Relaxed structures from a DFT study of interstitial Ta in ScAl7N8 (Cm)

They can include metastable forms and reference structures, such as a clean host or a free molecule. Learned potentials proposed many of the starting structures, and made any amorphous part.

A periodic cell (Al28N32Sc4Ta, charge -3), relaxed in HSE06:
65
Lattice="-5.0116 6.3218 5.4805 5.0116 6.3218 -5.4805 -5.0257 6.3218 -5.484" pbc="T T T"
Al -0.006 11.043 -8.295
N -0.496 12.649 -7.388
Al -2.453 12.663 -7.378
N -0.688 9.619 -7.349
Al -2.565 15.807 -7.348
Al -2.518 9.644 -7.209
N -3.28 12.347 -5.849
N -3.24 16.037 -5.615
Sc -0.054 9.546 -5.465
Al 0.01 6.289 -5.437
N -3.059 6.354 -5.426
Al -4.975 9.529 -5.397
N -3.06 9.52 -5.371
N 2.021 9.529 -5.446
Al 2.5 7.923 -4.602
N -0.611 7.836 -4.537
Al -2.503 7.919 -4.538
N -5.644 7.995 -4.537
Al -2.78 11.271 -4.469
N -0.591 11.325 -4.533
Ta -3.179 14.178 -4.505
N -5.698 17.344 -4.547
N -5.617 10.923 -4.4
N -5.768 14.448 -4.438
Al -1.16 13.108 -3.962
N -3.114 4.732 -2.765
Al 0.052 4.817 -2.753
N 1.928 4.758 -2.825
Al -5.026 7.949 -2.766
Al 0.02 7.903 -2.761
N 1.916 7.922 -2.798
N -3.125 7.893 -2.745
Al -5.031 11.031 -2.655
Al 0.023 11.078 -2.74
Al -5.216 14.254 -2.655
N -3.167 10.924 -2.622
N -3.397 14.407 -2.358
N -0.654 12.747 -2.059
Al -2.447 6.307 -1.975
N -0.63 6.367 -2.046
Al -2.752 12.691 -2.012
N -5.71 9.448 -1.905
N -0.613 9.503 -1.901
Al -2.45 3.205 -1.814
N -0.494 3.244 -1.759
Al -2.545 9.432 -1.78
Al -7.484 12.633 -1.729
N -5.628 12.591 -1.744
Al -4.645 6.248 -0.21
N -2.771 6.192 -0.129
Sc -0.107 12.651 -0.057
Sc -0.227 6.353 0.035
N -3.074 9.484 -0.023
Al -0.118 9.516 -0.031
N -3.064 12.643 -0.022
Sc -5.452 9.214 0.146
Al -2.563 11.015 0.859
Al -7.527 11.092 0.925
Al -2.422 4.694 0.968
Al -2.682 7.951 0.99
N -5.644 11.123 0.98
N -4.564 7.591 1.106
N -3.109 4.802 2.739
Al -4.725 8.047 2.926
N -2.894 7.971 3.023

A periodic cell (Al28N32Sc4Ta, atomic moments summing to 0.7 μB), relaxed in r2SCAN:
65
Lattice="-5.0116 6.3218 5.4805 5.0116 6.3218 -5.4805 -5.0257 6.3218 -5.484" pbc="T T T"
Al -0.147 11.242 -8.069
N -0.574 9.498 -7.468
Al -2.516 9.503 -7.313
Al -2.504 12.711 -7.276
N -0.594 12.777 -7.217
N -2.849 6.397 -5.522
Al 0.024 6.36 -5.455
N 1.927 6.374 -5.486
Al -4.998 9.474 -5.456
N -3.034 9.505 -5.473
Sc 0.013 9.496 -5.484
N 2.072 9.486 -5.473
N -2.923 12.651 -5.471
Sc -5.01 12.785 -5.457
Sc -4.926 18.748 -5.432
N -5.588 7.929 -4.563
Al -2.46 7.922 -4.572
Al 2.573 7.916 -4.55
N -5.6 11.016 -4.56
Al -2.47 11.088 -4.568
N -0.586 7.837 -4.527
N -0.59 11.163 -4.522
Al -2.248 14.101 -4.545
N -5.812 14.321 -4.412
N -5.874 17.354 -4.298
Ta -4.178 15.874 -4.099
Al -5.025 7.928 -2.804
N -3.151 7.866 -2.797
Al -0.01 7.911 -2.766
Al -5.011 11.068 -2.804
N -3.139 11.126 -2.792
N -3.085 14.244 -2.762
N -3.115 4.76 -2.72
Al 0.013 4.793 -2.653
N 1.912 7.932 -2.721
Al -0.006 11.07 -2.749
Al -5.112 14.104 -2.666
N 1.893 4.789 -2.629
N -0.801 9.483 -2.097
N -5.572 9.503 -2.033
Al -2.676 9.493 -2.018
N -0.652 6.373 -1.91
N -0.638 12.606 -1.879
Al -2.431 3.178 -1.796
N -0.543 3.168 -1.813
Al -2.522 6.348 -1.849
Al -7.481 9.492 -1.812
Al -7.482 12.632 -1.835
N -5.58 12.575 -1.8
Al -2.514 12.646 -1.831
Al -0.849 9.539 -0.249
N -2.878 9.511 -0.076
N -3.045 6.295 -0.002
Sc -5.173 9.489 -0.013
Al -4.943 6.311 0.053
N -7.363 9.444 0.076
Al -2.446 4.727 0.937
Al -7.339 11.204 0.868
Al -2.643 7.883 0.976
Al -2.674 11.138 1.006
N -5.456 11.228 1.048
N -5.401 7.75 1.08
N -3.092 4.74 2.761
N -3.08 7.905 2.818
Al -4.965 7.862 2.857
